Relaxed point defects in ZnTe4Be3 (P3m1)

Each is one defect in a periodic cell, named by the atoms that it adds and removes. Nearby atoms may have rearranged, and its site needn't be the most stable one. Unless it was free, the lattice is the bulk crystal's, which may come from another functional.

One interstitial H atom (Be42HTe56Zn14, charge +1), loosely relaxed in r2SCAN+rVV10:
113
Lattice="-8.1001 -7.0149 0 -10.1252 3.5075 0 -2.025 3.5075 -26.8424" pbc="T T T"
Zn -14.215 -1.154 -26.838
Zn -12.193 2.349 -26.838
Te -10.334 -1.07 -24.373
H -8.663 -1.428 -24.218
Te -14.125 -1.184 -24.227
Te -8.093 2.321 -24.235
Te -4.04 2.308 -24.243
Te -16.173 2.366 -24.239
Te -12.175 2.367 -24.228
Te -10.131 5.818 -24.249
Zn -10.142 1.251 -23.154
Zn -8.071 4.664 -23.169
Zn -12.176 -2.446 -23.089
Zn -14.158 1.155 -23.146
Zn -6.067 1.198 -23.131
Zn -12.149 4.687 -23.123
Zn -17.875 0.95 -22.974
Te -10.133 1.176 -20.561
Te -8.108 4.677 -20.56
Te -12.156 -2.338 -20.523
Te -8.108 -2.333 -20.478
Te -14.184 1.177 -20.546
Te -6.079 1.174 -20.542
Te -12.157 4.68 -20.537
Be -18.232 -1.199 -19.721
Be -14.196 -1.17 -19.746
Be -10.158 -1.151 -19.738
Be -6.066 -1.163 -19.717
Be -12.16 2.331 -19.742
Be -8.107 2.332 -19.745
Be -4.057 2.325 -19.728
Te -18.227 -1.179 -17.29
Te -14.181 -1.177 -17.309
Te -10.127 -1.174 -17.3
Te -6.072 -1.174 -17.285
Te -12.155 2.33 -17.301
Te -8.103 2.337 -17.304
Te -4.052 2.336 -17.293
Be -16.199 -2.335 -16.484
Be -12.154 -2.332 -16.488
Be -8.098 -2.336 -16.484
Be -14.172 1.167 -16.485
Be -10.124 1.177 -16.492
Be -6.077 1.178 -16.487
Be -12.152 4.677 -16.485
Te -10.136 1.171 -14.055
Te -6.088 1.171 -14.051
Te -16.211 -2.341 -14.047
Te -12.161 -2.338 -14.049
Te -8.112 -2.335 -14.047
Te -14.184 1.172 -14.048
Te -2.037 1.168 -14.049
Be -18.239 -1.178 -13.245
Be -14.189 -1.177 -13.245
Be -10.141 -1.175 -13.245
Be -6.088 -1.176 -13.244
Be -12.162 2.329 -13.24
Be -8.115 2.328 -13.241
Be -4.065 2.328 -13.243
Te -8.108 -4.678 -10.8
Te -14.183 -1.172 -10.801
Te -10.133 -1.173 -10.801
Te -6.084 -1.171 -10.799
Te -12.16 2.336 -10.795
Te -8.108 2.339 -10.797
Te -4.058 2.34 -10.799
Be -16.206 -2.328 -9.995
Be -12.157 -2.328 -9.995
Be -8.106 -2.331 -9.995
Be -14.183 1.176 -9.996
Be -10.131 1.176 -10
Be -6.081 1.178 -9.998
Be -2.031 1.179 -9.996
Te -10.144 1.18 -7.55
Te -16.219 -2.33 -7.543
Te -12.168 -2.327 -7.544
Te -8.121 -2.328 -7.543
Te -14.192 1.177 -7.545
Te -6.096 1.179 -7.547
Te -2.045 1.18 -7.545
Be -12.176 -4.675 -6.754
Be -10.149 -1.165 -6.751
Be -6.094 -1.168 -6.751
Be -12.172 2.337 -6.752
Be -8.122 -4.676 -6.748
Be -14.197 -1.169 -6.747
Be -8.123 2.337 -6.746
Te -12.176 -4.664 -4.297
Te -8.123 -4.662 -4.288
Te -14.195 -1.16 -4.286
Te -10.151 -1.154 -4.294
Te -6.089 -1.154 -4.292
Te -12.17 2.342 -4.294
Te -8.119 2.346 -4.284
Be -10.155 -5.832 -3.53
Be -16.219 -2.32 -3.51
Be -12.167 -2.321 -3.501
Be -8.119 -2.303 -3.522
Be -4.068 -2.321 -3.5
Be -10.144 1.19 -3.5
Be -6.091 1.19 -3.494
Te -10.206 -5.852 -1.086
Te -16.24 -2.323 -1.05
Te -8.136 -2.276 -1.076
Te -12.182 -2.326 -1.042
Te -4.081 -2.328 -1.044
Te -10.164 1.181 -1.045
Te -6.106 1.181 -1.035
Zn -8.184 -4.646 -0.187
Zn -14.217 -1.165 -0.025
Zn -6.099 -1.168 -0.001
Zn -2.058 -1.159 -0.009
Zn -8.139 2.346 -0.028

One interstitial H atom (Be42HTe56Zn14, charge -1), loosely relaxed in r2SCAN+rVV10:
113
Lattice="-8.1001 -7.0149 0 -10.1252 3.5075 0 -2.025 3.5075 -26.8424" pbc="T T T"
Zn -12.167 2.336 -26.839
Zn -4.068 2.325 -26.833
Te -14.187 -1.147 -24.285
Te -10.106 -1.12 -24.264
Te -16.204 2.35 -24.272
Te -12.153 2.348 -24.259
Te -8.113 2.342 -24.271
Te -4.103 2.31 -24.254
Te -10.132 5.838 -24.281
Zn -12.133 -2.331 -23.313
Zn -8.102 -2.34 -23.232
Zn -14.181 1.195 -23.197
Zn -12.171 4.705 -23.222
Zn -8.092 4.682 -23.212
Zn -10.131 1.231 -23.122
Zn -6.142 1.153 -23.117
Te -12.259 -2.253 -20.724
Te -8.047 -2.429 -20.637
Te -14.207 1.213 -20.597
Te -10.166 1.17 -20.572
Te -6.098 1.156 -20.571
Te -8.036 4.633 -20.615
Te -12.082 4.677 -20.628
Be -18.128 -1.256 -19.872
Be -8.132 2.263 -19.877
Be -14.207 -1.127 -19.807
Be -6.133 -1.139 -19.844
Be -12.14 2.345 -19.835
Be -10.18 -2.068 -19.532
Be -3.262 2.884 -19.511
H -10.23 -3.413 -19.006
Te -18.204 -1.178 -17.37
Te -6.096 -1.178 -17.359
Te -8.106 2.347 -17.377
Te -12.169 2.363 -17.354
Te -14.164 -1.171 -17.344
Te -10.134 -1.158 -17.286
Te -4.06 2.352 -17.286
Be -16.195 -2.332 -16.555
Be -14.185 1.185 -16.564
Be -10.13 1.213 -16.574
Be -6.102 1.171 -16.58
Be -12.138 -2.327 -16.488
Be -8.106 -2.339 -16.534
Be -12.142 4.707 -16.536
Te -16.2 -2.337 -14.087
Te -8.103 -2.337 -14.074
Te -14.181 1.181 -14.095
Te -10.13 1.176 -14.098
Te -6.077 1.173 -14.101
Te -2.021 1.174 -14.075
Te -12.167 -2.324 -14.047
Be -18.225 -1.177 -13.279
Be -14.193 -1.163 -13.272
Be -10.132 -1.169 -13.279
Be -6.081 -1.171 -13.287
Be -12.155 2.332 -13.286
Be -8.105 2.33 -13.293
Be -4.058 2.332 -13.281
Te -8.101 -4.681 -10.822
Te -14.18 -1.165 -10.817
Te -10.125 -1.169 -10.821
Te -6.078 -1.166 -10.826
Te -12.151 2.334 -10.827
Te -8.1 2.339 -10.83
Te -4.053 2.336 -10.823
Be -16.2 -2.33 -10.011
Be -12.15 -2.329 -10.016
Be -8.097 -2.331 -10.016
Be -14.176 1.182 -10.015
Be -10.121 1.18 -10.02
Be -6.076 1.18 -10.013
Be -2.025 1.175 -10.015
Te -16.21 -2.335 -7.558
Te -12.156 -2.33 -7.562
Te -8.107 -2.332 -7.564
Te -14.182 1.174 -7.564
Te -10.136 1.176 -7.569
Te -6.082 1.175 -7.559
Te -2.031 1.172 -7.561
Be -12.158 -4.681 -6.752
Be -14.187 -1.174 -6.751
Be -10.133 -1.17 -6.752
Be -6.084 -1.175 -6.751
Be -8.113 2.331 -6.751
Be -8.111 -4.68 -6.748
Be -12.161 2.333 -6.745
Te -12.151 -4.676 -4.306
Te -8.103 -4.673 -4.301
Te -14.179 -1.166 -4.307
Te -10.128 -1.166 -4.306
Te -6.077 -1.167 -4.306
Te -12.151 2.342 -4.298
Te -8.103 2.341 -4.306
Be -10.124 -5.834 -3.486
Be -16.201 -2.328 -3.496
Be -12.151 -2.327 -3.503
Be -8.102 -2.325 -3.495
Be -4.051 -2.327 -3.495
Be -10.125 1.18 -3.491
Be -6.076 1.18 -3.497
Te -10.13 -5.851 -1.058
Te -16.213 -2.333 -1.072
Te -12.158 -2.332 -1.079
Te -8.12 -2.335 -1.072
Te -4.064 -2.34 -1.072
Te -10.14 1.17 -1.065
Te -6.082 1.163 -1.073
Zn -12.163 -4.675 -0.024
Zn -8.108 -4.676 -0.001
Zn -14.186 -1.179 -0.009
Zn -6.091 -1.179 -0.004
Zn -8.108 2.335 -0.019

One interstitial H atom (Be42HTe56Zn14, atomic moments summing to 0.6 μB), relaxed in r2SCAN+rVV10:
113
Lattice="-8.1001 -7.0149 0 -10.1252 3.5075 0 -2.025 3.5075 -26.8424" pbc="T T T"
Zn -14.188 -1.161 -26.83
Zn -16.239 2.327 -26.764
Te -10.168 -1.039 -24.391
Te -12.218 2.333 -24.257
Te -4.06 2.308 -24.252
Te -10.074 5.776 -24.318
Te -14.118 -1.189 -24.236
Te -16.354 2.25 -24.161
Te -8.1 2.35 -24.243
Zn -12.025 -2.357 -23.202
Zn -6.091 1.124 -23.204
Zn -14.238 1.163 -23.201
Zn -10.155 1.243 -23.198
Zn -12.119 4.685 -23.229
Zn -8.035 4.695 -23.19
Zn -8.393 -2.467 -23.135
H -9.883 -3.135 -22.588
Te -12.116 -2.292 -20.584
Te -14.145 1.213 -20.585
Te -10.1 1.201 -20.593
Te -6.044 1.207 -20.591
Te -12.117 4.715 -20.61
Te -8.075 4.714 -20.58
Te -8.05 -2.284 -20.528
Be -18.205 -1.137 -19.784
Be -14.151 -1.134 -19.795
Be -10.098 -1.145 -19.771
Be -6.026 -1.127 -19.771
Be -12.12 2.371 -19.796
Be -8.074 2.361 -19.799
Be -4.017 2.369 -19.805
Te -18.195 -1.153 -17.331
Te -14.147 -1.154 -17.339
Te -10.098 -1.147 -17.321
Te -6.042 -1.142 -17.32
Te -12.121 2.363 -17.336
Te -8.071 2.364 -17.341
Te -4.019 2.362 -17.342
Be -16.168 -2.31 -16.521
Be -12.121 -2.309 -16.524
Be -8.067 -2.31 -16.524
Be -14.141 1.195 -16.531
Be -10.092 1.204 -16.53
Be -6.042 1.207 -16.528
Be -12.12 4.708 -16.528
Te -16.179 -2.32 -14.069
Te -12.128 -2.319 -14.074
Te -8.08 -2.315 -14.074
Te -14.15 1.195 -14.082
Te -10.107 1.192 -14.081
Te -6.053 1.187 -14.078
Te -2.007 1.186 -14.077
Be -18.21 -1.159 -13.272
Be -14.156 -1.156 -13.274
Be -10.108 -1.156 -13.269
Be -6.056 -1.161 -13.268
Be -12.131 2.348 -13.265
Be -8.083 2.344 -13.271
Be -4.033 2.347 -13.27
Te -8.078 -4.672 -10.822
Te -14.158 -1.166 -10.825
Te -10.108 -1.163 -10.818
Te -6.058 -1.159 -10.817
Te -12.134 2.345 -10.815
Te -8.081 2.349 -10.821
Te -4.031 2.346 -10.82
Be -16.18 -2.322 -10.004
Be -12.132 -2.322 -10.012
Be -8.08 -2.324 -10.012
Be -14.158 1.182 -10.015
Be -10.104 1.186 -10.014
Be -6.055 1.189 -10.008
Be -2.004 1.186 -10.01
Te -16.2 -2.328 -7.552
Te -12.148 -2.322 -7.562
Te -8.1 -2.327 -7.561
Te -14.175 1.181 -7.566
Te -10.131 1.178 -7.565
Te -6.069 1.178 -7.557
Te -2.024 1.176 -7.559
Be -12.15 -4.67 -6.757
Be -8.106 -4.675 -6.751
Be -14.176 -1.164 -6.755
Be -6.075 -1.171 -6.752
Be -8.105 2.333 -6.758
Be -10.129 -1.167 -6.75
Be -12.157 2.336 -6.747
Te -12.155 -4.665 -4.307
Te -8.102 -4.668 -4.301
Te -14.175 -1.162 -4.305
Te -10.138 -1.163 -4.299
Te -6.07 -1.163 -4.302
Te -12.16 2.344 -4.295
Te -8.101 2.343 -4.309
Be -10.132 -5.83 -3.509
Be -16.195 -2.323 -3.513
Be -12.161 -2.324 -3.484
Be -8.102 -2.31 -3.515
Be -4.053 -2.332 -3.481
Be -10.129 1.185 -3.506
Be -6.07 1.184 -3.506
Te -10.161 -5.854 -1.077
Te -16.198 -2.333 -1.082
Te -8.12 -2.302 -1.085
Te -10.151 1.17 -1.072
Te -6.063 1.161 -1.071
Te -4.068 -2.359 -1.033
Te -12.187 -2.322 -1.035
Zn -8.121 -4.671 -0.133
Zn -8.107 2.322 -0.07
Zn -10.15 -1.169 -0.007
Zn -6.087 -1.175 0
Zn -2.043 -1.173 -0.003
